Relaxed surfaces of Pd5CoBSi (Pmc21)

Miller indices refer to the conventional cell with roughly a = 7.5 Å, b = 5.1 Å, c = 5.6 Å. A slab's termination, or an adsorbate's site, needn't be the most stable one. Unless it was free, the lattice is the bulk crystal's, which may come from another functional.

A (011) slab (12 B, 12 Co, 60 Pd and 12 Si atoms), relaxed in r2SCAN with the first 32 atoms held:
96
Lattice="7.5537 0 0 0 14.878 0 0 0 24.8423" pbc="T T F"
Pd 5.28 3.719 10.903
Pd 5.28 11.158 10.903
Co 1.517 0 11.126
Pd 0.006 2.109 11.062
Pd 0.006 5.33 11.062
Co 1.517 7.439 11.126
Pd 0.006 9.548 11.062
Pd 0.006 12.769 11.062
B 3.517 0 11.855
B 3.517 7.439 11.855
B 7.068 0 12.102
B 7.068 7.439 12.102
Pd 5.201 1.332 12.365
Pd 2.523 2.109 12.434
Pd 2.523 5.33 12.434
Pd 5.201 6.107 12.365
Pd 5.201 8.771 12.365
Pd 2.523 9.548 12.434
Pd 2.523 12.769 12.434
Pd 5.201 13.546 12.365
Si 0.656 3.719 12.653
Si 0.656 11.158 12.653
Si 4.164 3.719 12.946
Si 4.164 11.158 12.946
Pd 0.165 1.332 13.736
Pd 0.165 6.107 13.736
Pd 0.165 8.771 13.736
Pd 0.165 13.546 13.736
Co 2.716 0 13.934
Pd 6.269 3.719 13.939
Co 2.716 7.439 13.934
Pd 6.269 11.158 13.939
Pd 3.579 1.613 7.271
Pd 3.579 5.826 7.271
Pd 3.579 9.052 7.271
Pd 3.579 13.264 7.271
Pd 1.908 3.719 7.407
Pd 1.908 11.158 7.407
Co 5.237 0 8.122
Co 5.237 7.439 8.122
B 2.902 0 8.483
Si 4.063 3.719 8.533
B 2.902 7.439 8.483
Si 4.063 11.158 8.533
B 7.163 0 8.621
Pd 6.032 2.283 8.636
Pd 6.032 5.156 8.636
B 7.163 7.439 8.621
Pd 6.032 9.722 8.636
Pd 6.032 12.595 8.636
Pd 1.164 1.344 8.65
Pd 1.164 6.095 8.65
Pd 1.164 8.783 8.65
Pd 1.164 13.534 8.65
Si 0.267 3.719 9.059
Si 0.267 11.158 9.059
Pd 3.711 1.338 10.02
Pd 3.711 6.101 10.02
Pd 3.711 8.777 10.02
Pd 3.711 13.54 10.02
Pd 2.302 3.719 10.192
Pd 2.302 11.158 10.192
Co 6.066 0 10.296
Co 6.066 7.439 10.296
Pd 1.786 3.719 14.672
Pd 1.786 11.158 14.672
Pd 4.105 2.176 14.809
Pd 4.105 5.263 14.809
Pd 4.105 9.615 14.809
Pd 4.105 12.702 14.809
Co 5.61 0 15.102
Co 5.61 7.439 15.102
B 0.313 0 15.442
B 0.313 7.439 15.442
B 3.578 0 15.888
B 3.578 7.439 15.888
Pd 1.787 1.369 16.209
Pd 1.787 6.07 16.209
Pd 1.787 8.808 16.209
Pd 1.787 13.509 16.209
Pd 6.753 2.287 16.254
Pd 6.753 5.152 16.254
Pd 6.753 9.726 16.254
Pd 6.753 12.591 16.254
Si 4.872 3.719 16.518
Si 4.872 11.158 16.518
Si 0.926 3.719 16.851
Si 0.926 11.158 16.851
Co 6.793 0 17.18
Co 6.793 7.439 17.18
Pd 4.42 1.343 17.338
Pd 4.42 6.096 17.338
Pd 4.42 8.782 17.338
Pd 4.42 13.535 17.338
Pd 2.976 3.719 17.797
Pd 2.976 11.158 17.797

A (011) slab (12 B, 12 Co, 60 Pd and 12 Si atoms), relaxed in r2SCAN with the first 40 atoms held:
96
Lattice="7.5537 0 0 0 14.878 0 0 0 25.5696" pbc="T T F"
Pd 5.28 3.719 10.903
Pd 5.28 11.158 10.903
Co 1.517 0 11.126
Pd 0.006 2.109 11.062
Pd 0.006 5.33 11.062
Co 1.517 7.439 11.126
Pd 0.006 9.548 11.062
Pd 0.006 12.769 11.062
B 3.517 0 11.855
B 3.517 7.439 11.855
B 7.068 0 12.102
B 7.068 7.439 12.102
Pd 5.201 1.332 12.365
Pd 2.523 2.109 12.434
Pd 2.523 5.33 12.434
Pd 5.201 6.107 12.365
Pd 5.201 8.771 12.365
Pd 2.523 9.548 12.434
Pd 2.523 12.769 12.434
Pd 5.201 13.546 12.365
Si 0.656 3.719 12.653
Si 0.656 11.158 12.653
Si 4.164 3.719 12.946
Si 4.164 11.158 12.946
Pd 0.165 1.332 13.736
Pd 0.165 6.107 13.736
Pd 0.165 8.771 13.736
Pd 0.165 13.546 13.736
Co 2.716 0 13.934
Pd 6.269 3.719 13.939
Co 2.716 7.439 13.934
Pd 6.269 11.158 13.939
Pd 1.824 3.719 14.666
Pd 1.824 11.158 14.666
Pd 4.103 2.109 14.825
Pd 4.103 5.33 14.825
Pd 4.103 9.548 14.825
Pd 4.103 12.769 14.825
Co 5.615 0 14.89
Co 5.615 7.439 14.89
Pd 3.473 9.08 7.307
Pd 3.473 13.236 7.307
Pd 3.528 1.895 7.351
Pd 3.528 5.545 7.351
Pd 1.773 11.159 7.441
Co 5.1 0.061 8.072
Co 5.1 7.378 8.072
B 2.868 0.035 8.496
B 7.083 0.127 8.48
B 7.083 7.312 8.48
B 2.868 7.404 8.496
Si 4.009 11.158 8.53
Pd 1.168 1.428 8.627
Pd 6.081 2.275 8.635
Pd 6.081 5.164 8.635
Pd 1.168 6.01 8.627
Pd 1.064 8.699 8.633
Pd 5.959 9.692 8.597
Pd 5.959 12.625 8.597
Pd 1.064 13.618 8.634
Si 4.131 3.72 8.714
Si 0.338 3.719 8.92
Si 0.166 11.158 9.098
Pd 3.703 1.354 10.027
Pd 3.703 6.085 10.027
Pd 3.674 8.761 10.025
Pd 3.674 13.556 10.025
Pd 2.261 3.72 10.163
Pd 2.259 11.159 10.179
Co 6.137 7.452 10.252
Co 6.137 14.865 10.252
B 0.356 0.027 15.429
B 0.356 7.412 15.429
B 3.623 0.02 15.892
B 3.623 7.418 15.892
Pd 6.807 2.22 16.129
Pd 6.808 5.219 16.129
Pd 1.834 1.367 16.25
Pd 1.834 6.072 16.25
Pd 1.77 8.812 16.214
Pd 6.73 9.732 16.24
Pd 6.729 12.585 16.24
Pd 1.77 13.505 16.214
Si 4.885 3.719 16.464
Si 4.84 11.158 16.497
Si 0.914 11.159 16.826
Si 0.861 3.719 16.967
Co 6.74 7.453 17.105
Co 6.74 14.864 17.106
Pd 4.403 8.769 17.349
Pd 4.403 13.547 17.349
Pd 4.48 1.372 17.37
Pd 4.48 6.066 17.37
Pd 2.993 3.719 17.788
Pd 2.959 11.158 17.795
Pd 6.29 3.719 18.338

A (010) slab (12 B, 12 Co, 60 Pd and 12 Si atoms), relaxed in r2SCAN with the first 44 atoms held:
96
Lattice="5.5634 0 0 0 14.878 0 0 0 29.9348" pbc="T T F"
Pd 0.945 1.332 11.813
Pd 0.945 6.107 11.813
Pd 0.945 8.771 11.813
Pd 0.945 13.546 11.813
Pd 2.797 3.719 12.249
Pd 2.797 11.158 12.249
B 4.924 0 12.576
B 4.924 7.439 12.576
Si 0.575 3.719 12.942
Si 0.575 11.158 12.942
Co 2.958 0 13.392
Co 2.958 7.439 13.392
Pd 4.583 2.109 13.675
Pd 4.583 5.33 13.675
Pd 4.583 9.548 13.675
Pd 4.583 12.769 13.675
Pd 1.801 2.109 14.366
Pd 1.801 5.33 14.366
Pd 1.801 9.548 14.366
Pd 1.801 12.769 14.366
Co 0.176 0 14.649
Co 0.176 7.439 14.649
Si 3.357 3.719 15.099
Si 3.357 11.158 15.099
B 2.142 0 15.465
B 2.142 7.439 15.465
Pd 0.015 3.719 15.792
Pd 0.015 11.158 15.792
Pd 3.727 1.332 16.228
Pd 3.727 6.107 16.228
Pd 3.727 8.771 16.228
Pd 3.727 13.546 16.228
Pd 0.945 1.332 16.922
Pd 0.945 6.107 16.922
Pd 0.945 8.771 16.922
Pd 0.945 13.546 16.922
Pd 2.797 3.719 17.359
Pd 2.797 11.158 17.359
B 4.924 0 17.685
B 4.924 7.439 17.685
Si 0.575 3.719 18.051
Si 0.575 11.158 18.051
Co 2.958 0 18.502
Co 2.958 7.439 18.502
Pd 2.781 3.719 7.246
Pd 2.781 11.158 7.246
Si 0.614 3.719 7.838
Si 0.614 11.158 7.838
Pd 4.604 2.169 8.554
Pd 4.604 5.27 8.554
Pd 4.604 9.608 8.554
Pd 4.604 12.709 8.554
Co 3.281 0 8.78
Co 3.281 7.439 8.78
Pd 1.749 2.007 9.168
Pd 1.749 5.432 9.168
Pd 1.749 9.446 9.168
Pd 1.749 12.871 9.168
Co 0.062 0 9.688
Co 0.062 7.439 9.688
Si 3.282 3.719 9.912
Si 3.282 11.158 9.912
B 2.065 0 10.455
B 2.065 7.439 10.455
Pd 5.56 3.719 10.693
Pd 5.56 11.158 10.693
Pd 3.722 1.35 11.105
Pd 3.722 6.089 11.105
Pd 3.722 8.789 11.105
Pd 3.722 13.528 11.105
Pd 4.585 2.133 18.79
Pd 4.585 5.306 18.79
Pd 4.585 9.572 18.79
Pd 4.585 12.745 18.79
Pd 1.847 2.198 19.476
Pd 1.847 5.241 19.476
Pd 1.847 9.637 19.476
Pd 1.847 12.68 19.476
Co 0.258 0 19.676
Co 0.258 7.439 19.676
Si 3.357 3.719 20.534
Si 3.357 11.158 20.534
B 2.207 0 20.552
B 2.207 7.439 20.552
Pd 0.029 3.719 20.942
Pd 0.029 11.158 20.942
Pd 3.749 1.364 21.314
Pd 3.749 6.075 21.314
Pd 3.749 8.803 21.314
Pd 3.749 13.514 21.314
Pd 1.022 1.375 21.909
Pd 1.022 6.063 21.909
Pd 1.022 8.814 21.909
Pd 1.022 13.502 21.909
B 5.145 0 21.976
B 5.145 7.439 21.976

A (110) slab (12 B, 12 Co, 60 Pd and 12 Si atoms), relaxed in r2SCAN:
96
Lattice="5.5634 0 0 0 18.0494 0 0 0 25.8788" pbc="T T F"
Pd 4.666 6.633 7.445
Pd 2.817 8.692 7.359
Pd 4.666 15.658 7.445
Pd 2.817 17.717 7.359
Co 0.109 4.161 7.502
Co 0.109 13.186 7.502
Pd 3.661 2.304 7.823
Si 0.604 8.375 7.772
Pd 3.661 11.328 7.823
Si 0.604 17.4 7.772
Pd 1.812 6.07 7.89
Pd 1.812 15.094 7.89
B 2.106 3.765 8.062
B 2.106 12.789 8.062
Pd 0.948 1.832 8.2
Pd 0.948 10.857 8.2
Pd 3.74 4.572 9.197
Pd 3.74 13.597 9.197
Pd 4.607 0.211 9.344
Pd 4.607 9.236 9.344
Si 3.326 7.108 9.405
Si 3.326 16.132 9.405
B 4.912 2.545 9.629
B 4.912 11.57 9.629
Pd 0.959 4.03 9.872
Pd 1.804 8.852 9.937
Pd 0.959 13.054 9.872
Pd 1.804 17.876 9.937
Pd 0.014 6.71 10.103
Pd 0.014 15.735 10.103
Co 2.969 2.112 10.41
Co 2.969 11.136 10.41
Co 0.18 1.469 11.343
Co 0.18 10.494 11.343
Pd 2.792 5.938 11.388
Pd 2.792 14.963 11.388
Pd 4.551 3.768 11.798
Pd 4.551 12.793 11.798
Pd 3.751 8.506 11.889
Pd 3.751 17.531 11.889
Si 0.594 5.488 11.993
Si 0.594 14.513 11.993
B 2.146 0.968 12.078
B 2.146 9.993 12.078
Pd 1.796 3.364 12.386
Pd 0.945 8.069 12.433
Pd 1.796 12.389 12.386
Pd 0.945 17.094 12.433
Pd 3.727 1.648 13.446
Pd 3.727 10.673 13.446
Pd 4.577 6.353 13.492
Pd 4.577 15.378 13.492
B 4.928 8.749 13.801
B 4.928 17.774 13.801
Si 3.375 4.229 13.886
Si 3.375 13.254 13.886
Pd 0.969 1.211 13.989
Pd 0.969 10.236 13.989
Pd 1.77 5.949 14.081
Pd 1.77 14.974 14.081
Pd 0.011 3.779 14.491
Co 2.962 8.248 14.535
Pd 0.011 12.804 14.491
Co 2.962 17.273 14.535
Co 0.187 7.606 15.469
Co 0.187 16.63 15.469
Pd 2.795 3.007 15.776
Pd 2.795 12.032 15.776
Pd 4.586 0.866 15.942
Pd 4.586 9.89 15.942
Pd 3.741 5.688 16.007
Pd 3.741 14.712 16.007
B 2.131 7.172 16.25
B 2.131 16.197 16.25
Pd 1.826 0.482 16.535
Si 0.544 2.61 16.474
Pd 1.826 9.506 16.535
Si 0.544 11.634 16.474
Pd 0.958 5.145 16.681
Pd 0.958 14.17 16.681
Pd 3.73 7.885 17.679
Pd 3.73 16.91 17.679
B 4.888 5.953 17.817
B 4.888 14.977 17.817
Pd 4.594 3.648 17.989
Pd 4.594 12.672 17.989
Si 3.386 1.342 18.107
Pd 0.879 7.414 18.056
Si 3.386 10.367 18.107
Pd 0.879 16.438 18.056
Pd 1.884 3.084 18.434
Co 2.891 5.556 18.376
Pd 1.884 12.109 18.434
Co 2.891 14.581 18.376
Pd 0.035 1.025 18.52
Pd 0.035 10.05 18.52

A (100) slab (8 B, 8 Co, 40 Pd and 8 Si atoms, net moment 0.2 μB), relaxed in r2SCAN with the first 24 atoms held:
64
Lattice="7.5537 0 0 0.6414 7.5264 0 0 0 29.158" pbc="T T F"
Pd 7.035 0.587 12.969
Pd 2.59 1.315 12.969
Si 5.519 3.065 12.969
Si 1.474 3.358 12.969
Pd 3.579 4.35 12.969
Pd 6.687 5.078 12.969
Si 2.063 6.828 12.969
Si 5.571 7.121 12.969
Pd 4.869 1.473 14.579
Pd 7.386 2.845 14.579
Pd 1.413 5.236 14.579
Pd 3.93 6.608 14.579
Pd 0.931 0.384 15.356
Pd 2.51 2.777 15.356
Pd 5.029 4.147 15.356
Pd 6.608 6.54 15.356
Co 3.481 0.582 16.688
Co 6.381 1.538 16.688
B 0.827 2.267 16.688
B 4.377 2.513 16.688
Co 7.579 4.345 16.688
Co 2.924 5.301 16.688
B 4.924 6.03 16.688
B 0.921 6.276 16.688
Pd 4.205 6.11 7.479
Pd 5.053 0.945 7.604
Pd 2.89 2.851 7.929
Pd 5.617 3.599 7.87
Pd 6.871 5.985 8.046
Pd 1.692 7.515 7.994
Co 0.581 3.88 8.976
B 1.366 1.856 9.052
Co 6.836 1.734 9.165
B 4.53 2.336 9.207
Co 2.685 5.199 9.194
Co 3.266 0.56 9.271
B 0.883 6.137 9.411
B 4.968 6.101 9.359
Pd 4.973 4.2 10.41
Pd 2.517 2.81 10.627
Pd 6.609 6.577 10.627
Pd 0.939 0.386 10.657
Pd 4.921 1.511 11.231
Pd 7.347 2.902 11.397
Pd 1.394 5.241 11.396
Pd 3.943 6.6 11.359
Pd 0.916 0.408 17.975
Pd 2.566 2.849 18.05
Pd 5.11 4.147 17.973
Pd 6.582 6.516 17.983
Pd 4.908 1.437 18.724
Pd 7.473 2.799 18.783
Pd 3.894 6.545 18.775
Pd 1.333 5.329 18.891
Si 2.027 7.413 20.205
Si 1.867 3.532 20.345
Pd 4.257 3.563 20.497
Pd 7.115 7.274 20.546
Si 5.144 5.845 20.708
Si 6.017 2.06 20.778
Pd 6.983 4.339 20.932
Pd 3.659 0.592 21.016
Pd 0.782 1.78 21.388
Pd 2.748 5.604 21.367
